Relaxed surfaces of AlNiSb (F-43m)

Miller indices refer to the conventional cell with roughly a = 5.8 Å. A slab's termination, or an adsorbate's site, needn't be the most stable one. Unless it was free, the lattice is the bulk crystal's, which may come from another functional.

A (111) slab (5 Al, 5 Ni and 5 Sb atoms), relaxed in r2SCAN with the first 7 atoms held:
15
Lattice="4.1811 0 0 -2.0906 3.621 0 0 0 29.6425" pbc="T T F"
Ni 0 0 11.407
Al 0 2.414 12.261
Sb 0 0 13.968
Ni 0 2.414 14.821
Al 2.091 1.207 15.675
Sb 0 2.414 17.382
Ni 2.091 1.207 18.235
Sb 0 2.414 7.066
Ni 2.091 1.207 8.071
Al 0 0 8.678
Sb 2.091 1.207 10.553
Al 0 0 19.139
Sb 2.091 1.207 20.817
Ni 0 0 21.612
Al 0 2.414 22.497

A (110) slab (7 Al, 7 Ni and 7 Sb atoms), relaxed in r2SCAN:
21
Lattice="4.1811 0 0 0 5.913 0 0 0 26.8234" pbc="T T F"
Sb 0 3.07 6.972
Al 0 0.097 7.229
Ni 2.091 1.531 7.301
Al 2.091 2.981 9.155
Sb 2.091 5.884 9.234
Ni 0 4.397 9.3
Ni 2.091 1.434 11.333
Sb 0 2.906 11.319
Al 0 5.865 11.324
Al 2.091 2.91 13.412
Ni 0 4.377 13.412
Sb 2.091 5.861 13.412
Ni 2.091 1.434 15.491
Sb 0 2.906 15.504
Al 0 5.865 15.499
Ni 0 4.397 17.523
Sb 2.091 5.884 17.589
Al 2.091 2.981 17.669
Ni 2.091 1.531 19.523
Al 0 0.097 19.594
Sb 0 3.07 19.851

A (331) slab (10 Al, 10 Ni and 10 Sb atoms), relaxed in r2SCAN with the first 12 atoms held:
30
Lattice="4.1811 0 0 2.0906 9.1126 0 0 0 27.1671" pbc="T T F"
Sb 4.181 3.837 11.21
Ni 2.091 2.398 11.549
Al 4.181 0.959 11.888
Sb 2.091 7.194 12.566
Ni 4.181 5.755 12.905
Al 2.091 4.316 13.244
Sb 2.091 1.439 13.923
Ni 0 0 14.262
Al 4.181 7.674 14.601
Sb 4.181 4.796 15.279
Ni 2.091 3.357 15.618
Al 4.181 1.918 15.958
Sb 4.181 2.881 7.045
Ni 2.091 1.485 7.7
Al 4.181 0.154 7.934
Sb 2.091 6.345 8.307
Ni 4.181 4.839 8.89
Al 2.091 3.479 9.039
Sb 2.091 0.458 9.914
Ni 2.091 8.144 10.262
Al 4.181 6.695 10.412
Sb 2.091 8.164 16.645
Ni 4.181 6.719 16.913
Al 2.091 5.331 17.35
Sb 2.091 2.37 17.983
Ni 4.181 0.946 18.295
Al 4.181 8.643 18.725
Sb 4.181 5.859 19.436
Ni 2.091 4.345 19.491
Al 4.181 2.955 19.851

A (100) slab (10 Al, 10 Ni and 10 Sb atoms), relaxed in r2SCAN:
30
Lattice="5.913 0 0 0 5.913 0 0 0 29.0626" pbc="T T F"
Ni 1.478 4.435 7.635
Sb 3.092 0.131 8.478
Sb 5.777 2.825 8.478
Al 2.91 3.005 8.787
Al 0.046 5.865 8.787
Ni 1.478 1.478 10.18
Ni 4.435 4.435 10.189
Al 0.005 2.96 11.52
Al 2.952 5.909 11.52
Sb 2.944 2.965 11.641
Sb 0.013 5.905 11.641
Ni 4.435 1.478 13.062
Ni 1.478 4.435 13.094
Al 0.002 0 14.531
Sb 2.965 0 14.531
Al 2.954 2.957 14.531
Sb 5.905 2.957 14.531
Ni 1.478 1.478 15.968
Ni 4.435 4.435 16
Sb 0.013 0.008 17.421
Sb 2.944 2.948 17.421
Al 2.952 0.004 17.543
Al 0.005 2.953 17.543
Ni 4.435 1.478 18.873
Ni 1.478 4.435 18.883
Al 0.046 0.048 20.275
Al 2.91 2.908 20.275
Sb 5.777 3.088 20.585
Sb 3.092 5.782 20.585
Ni 1.478 1.478 21.427
